Trigonal Sr2SbCl from first principles

This crystal was modelled from Sr2AsCl (R-3m; itself a constructed crystal) by replacing As by Sb.

Method
We optimised the atoms and lattice with plane-wave HSE06 in VASP, keeping the symmetry. We then ran RPA@r2SCAN (VASP) on the result. For comparison we relaxed it with r2SCAN (VASP).

Computing times, on virtual CPUs of a shared Intel Xeon server
Method | k-points | One run
HSE06 (VASP) | 5×5×5 | not given
r2SCAN (VASP) | 7×7×7 | not given
r2SCAN+D3(BJ) (GPAW) | 7×7×7 | 7.1 min on 2 CPUs
HSE12 (VASP) | 4×4×4 | not given
RPA@r2SCAN (VASP) | n/a | not given
One run is the wall time to compute the 4-atom cell from scratch, at fixed geometry with those k-points, plus any analysis of its bands, orbitals and charges, which differs between methods. Semilocal runs correct the energies, forces and stresses of HSE06 (VASP) and HSE12 (VASP) for a coarse k-mesh, and a single run's time leaves them out. The RPA's time for a cell covers about twenty starts of its program, on the primitive cell and several k-meshes, which count as one run.

Spin-orbit coupling is left out of the properties listed below, though the crystal holds Sb. The RPA's numerical error is about 5 meV per atom in a crystal with a clear gap and 15 in one without, or at times three times that, so it doesn't resolve smaller differences.

Structure
The crystal is trigonal (R-3m). Its primitive cell in POSCAR format:
Sr2SbCl
1.0
-2.3815 4.1249 0
2.3815 4.1249 0
-2.3815 -1.375 -7.1724
Cl Sb Sr
1 1 2
Direct
0.5 0 0.5
0 0 0
0.2549 0.4902 0.2353
0.7451 0.5098 0.7647

Sr has 3 Cl at 3.34 and 3 Sb at 3.23 Å.

Stability
At 0 K, PBEsol in the program VASP finds a vibration that is very soft or unstable, though PBEsol in the program Quantum ESPRESSO finds no imaginary vibration at the zone centre.

Properties
Property | Method and value
Band gap (eV) | HSE06 gives 1.60, r2SCAN gives 1.35
Formation energy (eV/atom) | HSE06 gives −1.675, r2SCAN gives −1.801, RPA@r2SCAN gives −1.757
Volume per atom (Å³) | HSE06 gives 35.23, r2SCAN gives 34.84
Harmonic-mean hole mass (m_e) | r2SCAN gives 0.55

In HSE06 the valence edge is mainly Sb p; the conduction edge is mainly Sb s, Cl s and Sr s. PBEsol in the program VASP disagrees on the band gap, giving 0.89 eV. All-electron PBEsol in the program FLEUR disagrees on the band gap, giving 0.92 eV.